Relaxed structures from a DFT study of an adatom of Mo on free-standing monolayer MoS2 (2H) under 2% biaxial tension

They can include metastable forms and reference structures, such as a clean host or a free molecule. Learned potentials proposed many of the starting structures, and made any amorphous part.

A slab (Mo37S72, charge -2), relaxed in r2SCAN+rVV10:
109
Lattice="19.4144 0 0 -9.7072 16.8134 0 0 0 19" pbc="T T F"
S 6.448 1.858 7.522
S 9.699 1.861 7.514
S 12.934 1.857 7.537
S -0.048 1.995 7.548
S -1.638 4.729 7.507
S 1.613 4.732 7.504
S 4.834 4.654 7.522
S 8.072 4.66 7.513
S 11.313 4.663 7.51
S 14.55 4.671 7.52
S -3.236 7.495 7.492
S 0.004 7.505 7.499
S 3.239 7.499 7.506
S 6.462 7.468 7.514
S 9.695 7.464 7.51
S 12.935 7.467 7.501
S -4.834 10.263 7.492
S -1.598 10.285 7.494
S 1.633 10.295 7.507
S 4.856 10.291 7.52
S 8.077 10.272 7.537
S 11.321 10.264 7.52
S -6.43 13.029 7.508
S -3.205 13.064 7.499
S 0.025 13.079 7.507
S 3.265 13.093 7.546
S -8.003 15.773 7.548
S -4.802 15.843 7.504
S -1.593 15.868 7.506
S 1.634 15.872 7.52
S 3.196 1.844 7.57
S 16.15 1.854 7.578
S 6.497 13.107 7.592
S 9.682 13.057 7.578
S 4.893 15.885 7.592
S 8.283 15.99 7.905
Mo 8.076 2.79 9.047
Mo 3.231 5.645 9.046
Mo 6.455 5.598 9.047
Mo 9.695 5.596 9.043
Mo 12.93 5.609 9.042
Mo -3.25 5.653 9.042
Mo -0.008 5.659 9.046
Mo -4.85 8.408 9.03
Mo -1.615 8.431 9.033
Mo 1.62 8.433 9.041
Mo 4.849 8.418 9.049
Mo 11.323 8.392 9.042
Mo -6.436 11.171 9.042
Mo -3.213 11.199 9.033
Mo 0.012 11.215 9.042
Mo -4.81 13.976 9.046
Mo -1.593 13.999 9.041
Mo -3.203 16.788 9.046
Mo 0.009 16.803 9.049
Mo 0.445 0.256 9.108
Mo 4.835 2.791 9.069
Mo 11.308 2.802 9.053
Mo 14.53 2.818 9.078
Mo 1.579 2.916 9.07
Mo 17.692 2.915 9.079
Mo 8.081 8.391 9.053
Mo 3.237 11.212 9.061
Mo 6.453 11.195 9.08
Mo 9.706 11.173 9.078
Mo 11.371 13.863 9.079
Mo 1.622 14.01 9.061
Mo 4.858 14.013 9.112
Mo -6.392 16.721 9.07
Mo 3.215 16.803 9.08
Mo 16.115 0.048 9.183
Mo 8.1 13.931 9.183
S 3.209 1.852 10.59
S 6.464 1.851 10.583
S 9.693 1.862 10.583
S 12.908 1.875 10.602
S 4.836 4.671 10.583
S 8.075 4.661 10.578
S 11.312 4.673 10.579
S 14.542 4.706 10.585
S -1.654 4.776 10.6
S 1.619 4.759 10.598
S -3.238 7.507 10.574
S -0.003 7.515 10.577
S 3.233 7.501 10.583
S 6.46 7.462 10.582
S 9.704 7.458 10.579
S 12.944 7.472 10.572
S 8.079 10.24 10.602
S 11.347 10.24 10.585
S -4.824 10.255 10.574
S -1.606 10.281 10.575
S 1.616 10.284 10.588
S 4.838 10.263 10.602
S -6.398 12.992 10.6
S -3.2 13.052 10.578
S 0.007 13.07 10.588
S 3.222 13.069 10.612
S -4.776 15.835 10.598
S -1.594 15.862 10.583
S 1.6 15.871 10.602
S 16.13 1.93 10.653
S -0.083 2.137 10.726
S 6.443 13.013 10.661
S 9.737 13.003 10.653
S -7.898 15.672 10.726
S 4.785 15.885 10.661
S 7.838 15.734 10.945
Mo 0.007 0.004 11.508

A slab (Mo37S72, charge -2, net moment 2 μB), relaxed in r2SCAN+rVV10:
109
Lattice="19.4144 0 0 -9.7072 16.8134 0 0 0 19" pbc="T T F"
S 3.226 1.862 7.444
S 6.474 1.867 7.421
S 9.718 1.872 7.43
S 1.617 4.716 7.419
S 4.854 4.672 7.421
S 8.096 4.674 7.428
S 11.335 4.673 7.448
S -3.242 7.473 7.45
S -0.008 7.486 7.429
S 3.238 7.492 7.417
S 6.481 7.479 7.43
S 9.715 7.478 7.447
S -4.856 10.268 7.449
S -1.62 10.273 7.43
S 1.62 10.282 7.423
S 4.857 10.286 7.433
S -3.227 13.062 7.428
S 0.008 13.074 7.423
S 3.248 13.083 7.449
S -4.814 15.854 7.418
S -1.599 15.871 7.417
S 1.63 15.876 7.433
S 16.179 1.835 7.538
S 12.957 1.87 7.467
S -0.025 1.958 7.461
S -1.638 4.68 7.465
S 14.563 4.659 7.474
S 12.942 7.471 7.455
S 8.098 10.285 7.466
S 11.317 10.282 7.473
S -6.472 13.053 7.464
S 6.492 13.102 7.511
S 9.679 13.093 7.537
S -8.024 15.812 7.461
S 4.886 15.884 7.511
S 8.187 15.935 7.721
Mo 0.265 0.153 8.982
Mo 4.856 2.803 8.955
Mo 8.091 2.8 8.956
Mo 11.323 2.804 8.98
Mo 14.549 2.805 9.029
Mo -1.646 2.852 9.033
Mo 1.611 2.881 8.969
Mo -3.241 5.623 8.999
Mo 0.002 5.635 8.974
Mo 3.241 5.631 8.951
Mo 6.471 5.606 8.956
Mo 9.709 5.605 8.973
Mo 12.942 5.608 8.991
Mo -4.852 8.407 8.985
Mo -1.617 8.416 8.971
Mo 1.618 8.418 8.956
Mo 4.853 8.412 8.958
Mo 8.091 8.403 8.979
Mo 11.328 8.403 8.991
Mo -6.457 11.194 8.998
Mo -3.226 11.204 8.971
Mo 0.001 11.209 8.959
Mo 3.229 11.206 8.967
Mo 6.456 11.19 8.994
Mo 9.705 11.196 9.028
Mo -8.059 13.96 9.032
Mo -4.826 13.996 8.973
Mo -1.607 14.004 8.956
Mo 1.613 14.006 8.967
Mo 4.833 13.999 9.024
Mo -6.406 16.767 8.969
Mo -3.21 16.803 8.95
Mo 0.005 16.809 8.958
Mo 3.212 16.809 8.995
Mo 16.127 0 9.117
Mo 8.064 13.966 9.117
S 3.241 1.87 10.475
S 6.474 1.865 10.483
S 9.697 1.864 10.495
S 12.913 1.866 10.533
S -1.616 4.733 10.538
S 1.639 4.728 10.502
S 4.853 4.673 10.483
S 8.082 4.665 10.492
S 11.316 4.67 10.514
S 14.552 4.69 10.538
S -3.229 7.493 10.52
S 0.007 7.498 10.502
S 3.238 7.486 10.488
S 6.463 7.465 10.495
S 9.703 7.464 10.513
S 12.945 7.473 10.523
S 8.073 10.249 10.532
S -4.832 10.269 10.52
S -1.609 10.279 10.503
S 1.613 10.274 10.495
S 4.831 10.256 10.508
S 11.338 10.256 10.537
S -6.415 13.046 10.537
S -3.21 13.069 10.502
S -0.003 13.072 10.495
S 3.201 13.056 10.521
S -4.792 15.867 10.501
S -1.605 15.873 10.488
S 1.591 15.868 10.508
S 16.161 1.901 10.593
S 0.02 2.025 10.604
S 6.408 12.994 10.57
S 9.727 13.044 10.592
S -7.942 15.817 10.603
S 4.751 15.865 10.57
S 7.672 15.637 10.956
Mo 9.534 16.712 11.583

A slab (Mo37S72, charge -2, net moment 4 μB), relaxed in r2SCAN+rVV10:
109
Lattice="19.4144 0 0 -9.7072 16.8134 0 0 0 19" pbc="T T F"
S 3.239 1.855 7.439
S 6.472 1.859 7.408
S 9.709 1.858 7.409
S 12.944 1.855 7.443
S 1.608 4.676 7.44
S 4.85 4.666 7.404
S 8.091 4.666 7.395
S 11.33 4.667 7.406
S 14.573 4.674 7.443
S -3.231 7.462 7.432
S -0.007 7.46 7.431
S 3.229 7.477 7.405
S 6.469 7.473 7.394
S 9.711 7.472 7.395
S 12.952 7.475 7.409
S -4.85 10.277 7.416
S -1.618 10.273 7.419
S 1.612 10.278 7.414
S 4.846 10.277 7.406
S 8.091 10.279 7.404
S 11.333 10.278 7.408
S -6.479 13.089 7.433
S -3.24 13.079 7.421
S 0.001 13.077 7.42
S 3.242 13.088 7.431
S 6.461 13.082 7.44
S 9.719 13.079 7.439
S -4.868 15.878 7.433
S -1.618 15.874 7.416
S 1.629 15.879 7.432
S -1.619 4.631 7.497
S -8.131 15.903 7.503
S 4.887 15.899 7.498
S -0.011 1.859 7.562
S 16.197 1.856 7.571
S 8.09 15.892 7.562
Mo 4.869 2.803 8.947
Mo 8.09 2.8 8.935
Mo 11.311 2.803 8.95
Mo 3.244 5.617 8.945
Mo 6.474 5.605 8.927
Mo 9.706 5.604 8.929
Mo 12.935 5.615 8.949
Mo 1.617 8.411 8.948
Mo 4.852 8.407 8.932
Mo 8.09 8.403 8.927
Mo 11.327 8.406 8.935
Mo 3.231 11.206 8.949
Mo 6.464 11.194 8.946
Mo 9.714 11.194 8.947
Mo 3.251 0 8.991
Mo 1.672 2.828 8.98
Mo 14.512 2.829 8.982
Mo -3.24 5.62 8.993
Mo 0.004 5.618 8.99
Mo -4.851 8.412 8.951
Mo -1.619 8.413 8.961
Mo -6.467 11.208 8.951
Mo -3.235 11.21 8.952
Mo -0.002 11.209 8.951
Mo 8.093 13.95 8.98
Mo -4.85 14.008 8.962
Mo -1.619 14.009 8.952
Mo 1.612 14.008 8.961
Mo 4.843 13.999 8.991
Mo 11.331 13.996 8.991
Mo -3.234 16.808 8.951
Mo -0.004 16.808 8.951
Mo 3.219 16.808 8.993
Mo 19.411 0 9.092
Mo -1.606 2.822 9.089
Mo 6.461 16.792 9.09
S 3.29 1.881 10.509
S 6.485 1.87 10.477
S 9.694 1.868 10.478
S 12.893 1.88 10.509
S 1.654 4.71 10.505
S 4.869 4.679 10.471
S 8.09 4.673 10.461
S 11.309 4.679 10.474
S 14.526 4.707 10.509
S -3.24 7.499 10.503
S 0.005 7.497 10.5
S 3.245 7.483 10.475
S 6.474 7.47 10.46
S 9.704 7.469 10.462
S 12.936 7.483 10.477
S -4.852 10.275 10.485
S -1.617 10.282 10.488
S 1.615 10.275 10.483
S 4.848 10.26 10.475
S 8.089 10.256 10.471
S 11.33 10.261 10.477
S 6.455 13.025 10.506
S 9.723 13.023 10.509
S -6.454 13.062 10.503
S -3.231 13.074 10.489
S -0.007 13.071 10.488
S 3.217 13.06 10.501
S -4.832 15.87 10.503
S -1.618 15.877 10.485
S 1.592 15.869 10.503
S -1.615 4.724 10.559
S 4.808 15.849 10.559
S -8.054 15.858 10.554
S 0.159 1.973 10.706
S 16.018 1.961 10.718
S 8.078 15.688 10.705
Mo 17.8 0.932 11.606

A slab (Mo37S72, charge -2, net moment 6 μB), relaxed in r2SCAN+rVV10:
109
Lattice="19.4144 0 0 -9.7072 16.8134 0 0 0 19" pbc="T T F"
S 6.474 7.471 7.345
S 3.244 1.859 7.389
S 6.476 1.86 7.362
S 9.711 1.861 7.366
S 12.95 1.863 7.401
S -1.615 4.638 7.443
S 1.616 4.684 7.381
S 4.856 4.669 7.354
S 8.095 4.666 7.35
S 11.333 4.666 7.367
S 14.569 4.667 7.401
S -3.232 7.462 7.388
S -0.006 7.467 7.38
S 3.232 7.479 7.354
S 9.714 7.47 7.351
S 12.951 7.473 7.367
S -4.852 10.278 7.372
S -1.622 10.274 7.372
S 1.612 10.278 7.363
S 4.847 10.275 7.354
S 8.092 10.274 7.356
S 11.334 10.275 7.364
S -6.481 13.088 7.389
S -3.242 13.08 7.376
S -0.002 13.079 7.372
S 3.237 13.085 7.38
S 6.46 13.072 7.382
S 9.717 13.075 7.391
S -4.868 15.881 7.388
S -1.62 15.876 7.371
S 1.628 15.881 7.387
S 4.882 15.893 7.441
S -0.004 1.865 7.499
S 16.198 1.857 7.512
S -8.126 15.901 7.451
S 8.09 15.884 7.498
Mo 3.247 0.003 8.942
Mo 1.674 2.844 8.923
Mo 4.873 2.806 8.897
Mo 8.092 2.802 8.889
Mo 11.312 2.802 8.907
Mo -3.237 5.615 8.942
Mo 0.012 5.621 8.935
Mo 3.249 5.62 8.892
Mo 6.478 5.606 8.879
Mo 9.707 5.605 8.886
Mo 12.936 5.615 8.908
Mo -4.853 8.412 8.906
Mo -1.617 8.413 8.911
Mo 1.619 8.412 8.896
Mo 4.856 8.405 8.88
Mo 8.091 8.4 8.88
Mo 11.327 8.405 8.89
Mo -6.469 11.208 8.906
Mo -3.236 11.211 8.905
Mo -0.003 11.21 8.9
Mo 3.231 11.205 8.896
Mo 6.465 11.19 8.894
Mo 9.713 11.191 8.899
Mo 8.08 13.943 8.927
Mo -4.853 14.011 8.917
Mo -1.621 14.01 8.905
Mo 1.612 14.007 8.91
Mo 4.845 13.993 8.935
Mo 11.328 14.001 8.942
Mo -3.234 16.811 8.905
Mo -0.005 16.81 8.905
Mo 3.225 16.808 8.941
Mo -0.001 0 9.019
Mo -1.601 2.827 9.031
Mo 14.52 2.825 8.951
Mo 6.456 16.785 9.03
S 6.485 1.872 10.429
S 9.693 1.869 10.432
S 4.872 4.682 10.419
S 8.089 4.674 10.415
S 11.31 4.679 10.43
S 0.01 7.498 10.445
S 3.247 7.485 10.42
S 6.475 7.47 10.41
S 9.704 7.47 10.416
S 12.935 7.484 10.433
S -4.853 10.277 10.438
S -1.617 10.282 10.437
S 1.617 10.275 10.429
S 4.848 10.258 10.421
S 8.088 10.253 10.42
S 11.328 10.261 10.43
S -3.232 13.075 10.441
S -0.006 13.072 10.437
S 3.218 13.056 10.445
S -1.62 15.877 10.437
S 3.287 1.887 10.452
S 12.894 1.873 10.463
S -1.612 4.728 10.5
S 1.66 4.717 10.451
S 14.532 4.709 10.463
S -3.238 7.497 10.451
S 6.451 13.018 10.452
S 9.716 13.024 10.453
S -6.459 13.064 10.454
S 4.804 15.844 10.499
S -8.063 15.864 10.5
S -4.836 15.875 10.453
S 1.595 15.869 10.45
S 16.068 1.927 10.6
S 0.146 1.995 10.607
S 8.05 15.697 10.603
Mo 17.871 0.898 11.655

A slab (Mo37S72), relaxed in r2SCAN+rVV10:
109
Lattice="19.4144 0 0 -9.7072 16.8134 0 0 0 19" pbc="T T F"
S -0.031 1.85 6.939
S 16.121 1.851 6.941
S -1.598 4.762 6.89
S -8 15.85 6.89
S 8.045 15.837 6.94
S 3.188 1.884 7.007
S 6.451 1.876 7.017
S 9.698 1.874 7.021
S 12.937 1.884 7.014
S 1.608 4.62 7.007
S 4.833 4.658 7.023
S 8.068 4.664 7.022
S 11.304 4.665 7.007
S 14.539 4.663 6.972
S -3.238 7.504 6.957
S 0.02 7.493 6.979
S 3.233 7.45 7.017
S 6.456 7.456 7.022
S 9.688 7.461 7.006
S 12.93 7.47 6.982
S -4.846 10.279 6.971
S -1.6 10.291 6.981
S 1.634 10.281 7.006
S 4.854 10.263 7.021
S 8.075 10.258 7.007
S 11.316 10.264 6.982
S -6.445 13.059 6.958
S -3.213 13.084 6.981
S 0.02 13.088 7.003
S 3.249 13.079 7.016
S 6.482 13.064 7.013
S 9.691 13.061 6.972
S -4.825 15.886 6.98
S -1.604 15.89 7.006
S 1.627 15.89 7.017
S 4.848 15.876 7.007
Mo 17.733 2.864 8.382
Mo 9.729 16.727 8.381
Mo 6.475 -0.001 8.538
Mo 12.953 0.011 8.55
Mo 16.189 0.006 8.516
Mo 1.517 2.744 8.542
Mo 14.574 2.817 8.529
Mo -3.24 5.625 8.469
Mo 0.001 5.612 8.501
Mo 9.694 5.6 8.55
Mo 12.936 5.606 8.524
Mo -4.854 8.413 8.506
Mo -1.614 8.417 8.507
Mo 1.619 8.409 8.538
Mo 8.08 8.397 8.55
Mo 11.319 8.402 8.525
Mo -6.466 11.205 8.506
Mo -3.228 11.213 8.514
Mo 0.01 11.216 8.534
Mo 9.706 11.201 8.524
Mo -8.074 13.997 8.47
Mo -4.842 14.009 8.507
Mo -1.607 14.015 8.534
Mo 1.631 14.018 8.549
Mo 4.869 14.014 8.549
Mo 8.109 14.015 8.529
Mo -6.464 16.81 8.501
Mo 9.712 0.005 8.553
Mo 4.816 2.794 8.552
Mo 8.073 2.8 8.558
Mo 11.32 2.807 8.554
Mo 3.21 5.575 8.552
Mo 6.451 5.592 8.562
Mo 4.844 8.393 8.558
Mo 3.243 11.21 8.552
Mo 6.474 11.201 8.554
S -1.622 4.674 9.987
S 14.578 4.696 10.041
S -3.234 7.472 10.031
S -4.85 10.276 10.045
S -6.471 13.078 10.032
S 9.738 13.079 10.04
S -8.089 15.874 9.987
S 3.155 1.841 10.067
S 6.443 1.859 10.086
S 9.7 1.871 10.091
S 12.96 1.887 10.077
S 16.276 1.854 10.098
S 1.554 4.614 10.067
S 4.822 4.651 10.095
S 8.076 4.666 10.094
S 11.327 4.68 10.08
S -0.009 7.471 10.05
S 3.214 7.452 10.085
S 6.461 7.463 10.094
S 9.708 7.473 10.078
S 12.948 7.479 10.052
S -1.618 10.275 10.054
S 1.616 10.276 10.079
S 4.853 10.267 10.091
S 8.099 10.271 10.08
S 11.333 10.275 10.052
S -3.235 13.076 10.055
S 0.006 13.08 10.075
S 3.249 13.082 10.087
S 6.496 13.082 10.077
S -4.859 15.872 10.051
S -1.617 15.877 10.079
S 1.629 15.887 10.087
S 4.874 15.891 10.071
S 8.126 15.969 10.097
Mo -0.687 1.47 10.352
S 0.332 2.063 12.11

A slab (Mo37S72), relaxed in HSE06:
109
Lattice="19.28 0 0 -9.64 16.697 0 0 0 19" pbc="T T F"
S -0.031 1.837 6.949
S 16.01 1.842 6.943
S -1.588 4.728 6.893
S -7.946 15.741 6.893
S 7.993 15.727 6.941
S 3.16 1.873 7.013
S 6.404 1.864 7.015
S 9.63 1.861 7.017
S 12.85 1.872 7.013
S 1.596 4.582 7.013
S 4.798 4.625 7.022
S 8.012 4.632 7.018
S 11.226 4.633 7.003
S 14.438 4.631 6.973
S 0.02 7.44 6.978
S 3.209 7.397 7.015
S 6.411 7.405 7.018
S 9.621 7.409 7.002
S 12.841 7.418 6.979
S -3.215 7.452 6.955
S -4.812 10.208 6.968
S -1.589 10.22 6.978
S 1.623 10.21 7.002
S 4.82 10.191 7.016
S 8.019 10.188 7.003
S 11.239 10.193 6.979
S -6.4 12.969 6.955
S -3.191 12.993 6.978
S 0.02 12.998 6.999
S 3.228 12.989 7.012
S 6.439 12.974 7.012
S 9.623 12.97 6.972
S -4.793 15.777 6.979
S -1.593 15.78 7.002
S 1.617 15.781 7.013
S 4.819 15.769 7.007
Mo 17.609 2.846 8.383
Mo 9.663 16.609 8.381
Mo 6.43 -0.001 8.528
Mo 9.645 0.005 8.54
Mo 12.865 0.012 8.539
Mo 16.081 0.008 8.51
Mo 1.504 2.723 8.546
Mo 4.782 2.776 8.545
Mo 8.017 2.781 8.546
Mo 11.241 2.789 8.542
Mo 14.473 2.8 8.522
Mo 3.188 5.536 8.545
Mo -3.22 5.589 8.462
Mo 0 5.574 8.494
Mo 9.628 5.562 8.537
Mo 12.846 5.568 8.513
Mo 4.811 8.335 8.546
Mo 8.024 8.339 8.537
Mo 11.24 8.345 8.513
Mo -4.821 8.356 8.495
Mo -1.603 8.36 8.497
Mo 1.608 8.351 8.528
Mo -6.421 11.127 8.495
Mo -3.205 11.136 8.502
Mo 0.01 11.139 8.521
Mo 3.221 11.133 8.54
Mo 6.429 11.123 8.541
Mo 9.639 11.123 8.513
Mo -8.016 13.897 8.462
Mo -4.808 13.911 8.497
Mo -1.595 13.919 8.521
Mo 1.62 13.922 8.537
Mo 4.836 13.917 8.539
Mo 8.055 13.916 8.521
Mo -6.419 16.693 8.494
Mo 6.407 5.554 8.55
S -1.614 4.648 9.974
S 14.476 4.668 10.024
S -3.213 7.423 10.014
S -0.009 7.422 10.033
S 12.858 7.428 10.033
S -4.816 10.206 10.026
S -1.607 10.205 10.035
S 11.255 10.204 10.033
S -6.424 12.986 10.014
S -3.212 12.985 10.035
S 9.674 12.985 10.024
S -8.029 15.758 9.974
S -4.823 15.761 10.033
S 3.137 1.825 10.055
S 6.4 1.846 10.067
S 16.162 1.845 10.083
S 9.633 1.858 10.071
S 12.868 1.874 10.06
S 1.542 4.586 10.055
S 4.791 4.621 10.079
S 8.022 4.634 10.074
S 11.247 4.648 10.06
S 3.192 7.402 10.067
S 6.418 7.412 10.073
S 9.641 7.421 10.058
S 1.605 10.206 10.058
S 4.819 10.196 10.07
S 8.043 10.199 10.06
S 0.006 12.99 10.054
S 3.226 12.991 10.066
S 6.45 12.989 10.059
S -1.605 15.767 10.059
S 1.617 15.777 10.067
S 4.841 15.781 10.053
S 8.072 15.855 10.081
Mo -0.678 1.463 10.352
S 0.32 2.046 12.107

A slab (Mo37S72, net moment 4 μB), relaxed in HSE06:
109
Lattice="19.28 0 0 -9.64 16.697 0 0 0 19" pbc="T T F"
S 3.219 1.86 7.227
S 6.428 1.857 7.207
S 9.639 1.858 7.197
S 12.85 1.856 7.207
S 16.059 1.859 7.227
S -1.613 4.635 7.217
S 1.612 4.636 7.217
S 4.822 4.64 7.207
S 8.034 4.639 7.197
S 11.245 4.638 7.197
S 14.457 4.639 7.208
S -3.214 7.422 7.196
S 0 7.419 7.201
S 3.214 7.423 7.196
S 6.429 7.42 7.197
S 9.64 7.42 7.197
S 12.851 7.419 7.197
S -4.818 10.202 7.196
S -1.607 10.203 7.193
S 1.607 10.204 7.193
S 4.819 10.203 7.196
S 8.034 10.201 7.208
S 11.247 10.201 7.207
S -6.432 12.983 7.217
S -3.216 12.988 7.201
S 0 12.987 7.193
S 3.215 12.988 7.201
S 6.432 12.983 7.217
S 9.64 12.979 7.227
S -4.82 15.776 7.217
S -1.606 15.769 7.196
S 1.604 15.769 7.196
S 4.818 15.775 7.217
S -0.001 1.837 7.297
S -8.049 15.779 7.296
S 8.048 15.778 7.296
Mo 9.639 0 8.723
Mo 4.83 2.79 8.744
Mo 8.037 2.786 8.727
Mo 11.241 2.786 8.727
Mo 14.448 2.789 8.744
Mo -3.218 5.579 8.733
Mo 0 5.572 8.739
Mo 3.218 5.58 8.733
Mo 6.431 5.569 8.727
Mo 9.64 5.566 8.725
Mo 12.848 5.568 8.727
Mo -4.82 8.348 8.723
Mo 4.82 8.349 8.723
Mo 8.034 8.343 8.727
Mo 11.246 8.343 8.727
Mo -1.608 8.353 8.723
Mo 1.608 8.353 8.723
Mo -6.417 11.12 8.733
Mo -3.21 11.128 8.723
Mo 0 11.131 8.72
Mo 3.21 11.128 8.723
Mo 6.417 11.121 8.733
Mo 9.64 11.119 8.744
Mo -4.815 13.911 8.738
Mo -1.603 13.913 8.723
Mo 1.602 13.913 8.723
Mo 4.814 13.911 8.738
Mo -3.2 16.694 8.733
Mo 3.198 16.694 8.733
Mo -0.001 0 8.848
Mo 3.253 0.021 8.765
Mo 16.026 0.021 8.765
Mo 1.644 2.807 8.765
Mo 17.635 2.807 8.766
Mo 8.031 13.87 8.765
Mo 11.249 13.87 8.765
S -1.604 10.205 10.249
S 1.604 10.205 10.249
S 0 12.984 10.249
S 3.245 1.874 10.287
S 6.445 1.857 10.259
S 9.639 1.856 10.252
S 12.834 1.856 10.259
S 16.033 1.874 10.287
S -0.001 1.965 10.327
S 8.036 4.64 10.253
S 11.243 4.64 10.253
S -1.622 4.674 10.271
S 1.621 4.674 10.271
S 4.83 4.654 10.259
S 14.449 4.654 10.259
S -3.215 7.433 10.254
S 0 7.435 10.253
S 3.215 7.434 10.254
S 6.427 7.421 10.252
S 9.64 7.417 10.253
S 12.853 7.42 10.252
S -4.81 10.196 10.254
S 4.81 10.197 10.254
S 8.025 10.187 10.259
S 11.256 10.187 10.259
S 9.64 12.95 10.287
S -6.403 12.956 10.271
S -3.202 12.98 10.253
S 3.201 12.98 10.253
S 6.403 12.956 10.271
S -7.939 15.715 10.326
S 7.938 15.715 10.326
S -4.782 15.765 10.271
S -1.596 15.764 10.254
S 1.594 15.764 10.254
S 4.781 15.764 10.271
Mo 0 0 11.807

A slab (Mo37S72, charge -1, net moment 5 μB), relaxed in HSE06:
109
Lattice="19.28 0 0 -9.64 16.697 0 0 0 19" pbc="T T F"
S 3.225 1.861 7.243
S 6.431 1.857 7.225
S 9.641 1.857 7.215
S 12.851 1.857 7.225
S 16.057 1.861 7.243
S -1.611 4.64 7.233
S 1.612 4.64 7.233
S 4.824 4.639 7.224
S 8.036 4.639 7.215
S 11.246 4.639 7.215
S 14.457 4.64 7.225
S -3.214 7.424 7.214
S 0.001 7.42 7.218
S 3.215 7.424 7.214
S 6.429 7.42 7.215
S 9.64 7.419 7.215
S 12.852 7.42 7.215
S -4.817 10.201 7.214
S -1.605 10.204 7.211
S 1.606 10.204 7.211
S 4.818 10.201 7.214
S 8.034 10.199 7.225
S 11.247 10.2 7.225
S -6.427 12.981 7.234
S -3.213 12.987 7.219
S 0.001 12.985 7.211
S 3.214 12.987 7.218
S 6.428 12.981 7.233
S 9.64 12.974 7.243
S -4.815 15.772 7.233
S -1.602 15.768 7.214
S 1.604 15.768 7.214
S 4.816 15.772 7.233
S 0.001 1.839 7.312
S -8.046 15.777 7.312
S 8.047 15.777 7.312
Mo 9.641 0 8.739
Mo 8.04 2.785 8.742
Mo 11.242 2.786 8.742
Mo -3.218 5.58 8.747
Mo 3.22 5.579 8.747
Mo 6.433 5.568 8.742
Mo 9.641 5.565 8.74
Mo 12.849 5.569 8.742
Mo -4.819 8.348 8.739
Mo 4.82 8.348 8.739
Mo 8.033 8.342 8.742
Mo 11.247 8.342 8.742
Mo -1.606 8.353 8.738
Mo 1.607 8.353 8.738
Mo -6.417 11.119 8.748
Mo -3.208 11.128 8.738
Mo 0.001 11.131 8.736
Mo 3.209 11.128 8.738
Mo 6.417 11.119 8.747
Mo -1.601 13.911 8.739
Mo 1.603 13.911 8.738
Mo -3.197 16.694 8.748
Mo 3.199 16.695 8.748
Mo 3.26 0.022 8.778
Mo 16.022 0.023 8.777
Mo 1.65 2.81 8.777
Mo 4.835 2.79 8.758
Mo 14.447 2.79 8.758
Mo 17.632 2.81 8.777
Mo 0.001 5.575 8.752
Mo 9.64 11.115 8.758
Mo -4.811 13.909 8.753
Mo 4.812 13.909 8.753
Mo 8.031 13.863 8.777
Mo 11.25 13.863 8.778
Mo 0.001 -0.001 8.856
S 3.249 1.874 10.296
S 6.446 1.857 10.272
S 9.641 1.854 10.266
S 12.836 1.857 10.272
S 16.033 1.875 10.296
S 0.001 1.966 10.333
S 8.038 4.64 10.266
S 11.243 4.64 10.266
S -1.62 4.675 10.282
S 1.621 4.675 10.282
S 4.832 4.653 10.272
S 14.45 4.653 10.272
S -3.215 7.433 10.266
S 0.001 7.434 10.266
S 3.216 7.433 10.266
S 6.426 7.421 10.265
S 9.64 7.416 10.266
S 12.855 7.421 10.265
S -4.81 10.195 10.267
S -1.603 10.205 10.263
S 1.603 10.205 10.263
S 4.81 10.195 10.266
S 8.026 10.186 10.272
S 11.255 10.187 10.272
S 9.64 12.947 10.296
S -6.4 12.955 10.282
S -3.201 12.979 10.266
S 0.001 12.982 10.263
S 3.202 12.979 10.266
S 6.401 12.955 10.282
S -7.936 15.713 10.333
S 7.937 15.713 10.333
S -4.779 15.762 10.282
S -1.594 15.764 10.267
S 1.595 15.764 10.267
S 4.781 15.762 10.282
Mo 0 0 11.789
